Relaxed structures from a DFT study of the CsCl-type RuAl(110) / about 5 Å of melt-quenched TaN / CsCl-type RuAl(110) junction

They can include metastable forms and reference structures, such as a clean host or a free molecule. Learned potentials proposed many of the starting structures, and made any amorphous part.

One of the parted halves (30 Al and 30 Ru atoms), relaxed in r2SCAN with the first 24 atoms held:
60
Lattice="8.9491 0 0 2.983 8.4373 0 0 0 38" pbc="T T F"
Ru 2.736 2.048 28.808
Ru 5.719 2.048 28.808
Ru 8.702 2.048 28.808
Al 4.228 4.158 28.808
Al 7.211 4.158 28.808
Al 10.194 4.158 28.808
Ru 2.736 6.267 28.808
Ru 5.719 6.267 28.808
Ru 8.702 6.267 28.808
Al 4.228 8.376 28.808
Al 7.211 8.376 28.808
Al 10.194 8.376 28.808
Al 1.245 2.048 30.918
Al 4.228 2.048 30.918
Al 7.211 2.048 30.918
Ru 2.736 4.158 30.918
Ru 5.719 4.158 30.918
Ru 8.702 4.158 30.918
Al 4.228 6.267 30.918
Al 7.211 6.267 30.918
Al 10.194 6.267 30.918
Ru 5.719 8.376 30.918
Ru 8.702 8.376 30.918
Ru 11.686 8.376 30.918
Al 1.247 2.053 22.532
Al 4.228 2.055 22.533
Al 7.208 2.056 22.531
Ru 2.735 4.163 22.508
Ru 5.718 4.165 22.505
Ru 8.703 4.162 22.506
Al 4.226 6.273 22.532
Al 7.212 6.273 22.532
Al 10.194 6.273 22.533
Ru 5.721 8.381 22.507
Ru 8.704 8.382 22.507
Ru 11.686 8.384 22.505
Ru 2.736 2.053 24.622
Ru 5.72 2.052 24.622
Ru 8.702 2.053 24.621
Al 4.23 4.162 24.596
Al 7.211 4.163 24.597
Al 10.191 4.162 24.597
Ru 2.737 6.269 24.622
Ru 5.719 6.272 24.622
Ru 8.702 6.273 24.622
Al 4.227 8.381 24.597
Al 7.211 8.382 24.596
Al 10.197 8.38 24.596
Al 1.245 2.05 26.715
Al 4.228 2.05 26.715
Al 7.211 2.05 26.715
Ru 2.737 4.159 26.706
Ru 5.72 4.16 26.706
Ru 8.702 4.16 26.707
Al 4.228 6.269 26.715
Al 7.211 6.269 26.716
Al 10.194 6.268 26.715
Ru 5.719 8.378 26.706
Ru 8.703 8.378 26.706
Ru 11.686 8.378 26.706

One of the parted halves (30 Al and 30 Ru atoms, net moment 5.8 μB), relaxed in r2SCAN with the first 24 atoms held:
60
Lattice="8.9491 0 0 2.983 8.4373 0 0 0 38" pbc="T T F"
Ru 2.736 2.048 28.808
Ru 5.719 2.048 28.808
Ru 8.702 2.048 28.808
Al 4.228 4.158 28.808
Al 7.211 4.158 28.808
Al 10.194 4.158 28.808
Ru 2.736 6.267 28.808
Ru 5.719 6.267 28.808
Ru 8.702 6.267 28.808
Al 4.228 8.376 28.808
Al 7.211 8.376 28.808
Al 10.194 8.376 28.808
Al 1.245 2.048 30.918
Al 4.228 2.048 30.918
Al 7.211 2.048 30.918
Ru 2.736 4.158 30.918
Ru 5.719 4.158 30.918
Ru 8.702 4.158 30.918
Al 4.228 6.267 30.918
Al 7.211 6.267 30.918
Al 10.194 6.267 30.918
Ru 5.719 8.376 30.918
Ru 8.702 8.376 30.918
Ru 11.686 8.376 30.918
Al 1.245 2.064 22.528
Al 4.227 2.064 22.53
Al 7.21 2.066 22.529
Ru 2.736 4.174 22.504
Ru 5.717 4.174 22.504
Ru 8.703 4.173 22.503
Al 4.227 6.284 22.528
Al 7.211 6.281 22.528
Al 10.193 6.284 22.528
Ru 5.72 8.392 22.504
Ru 8.701 8.392 22.504
Ru 11.685 8.393 22.504
Ru 2.736 2.06 24.617
Ru 5.719 2.061 24.617
Ru 8.702 2.061 24.616
Al 4.228 4.17 24.601
Al 7.211 4.17 24.6
Al 10.193 4.17 24.602
Ru 2.736 6.279 24.616
Ru 5.719 6.279 24.616
Ru 8.702 6.279 24.616
Al 4.227 8.388 24.601
Al 7.211 8.388 24.602
Al 10.193 8.389 24.601
Al 1.244 2.054 26.713
Al 4.228 2.055 26.713
Al 7.211 2.055 26.713
Ru 2.736 4.164 26.707
Ru 5.719 4.164 26.707
Ru 8.702 4.164 26.707
Al 4.228 6.273 26.713
Al 7.211 6.273 26.712
Al 10.194 6.273 26.712
Ru 5.719 8.382 26.707
Ru 8.702 8.383 26.707
Ru 11.685 8.383 26.707
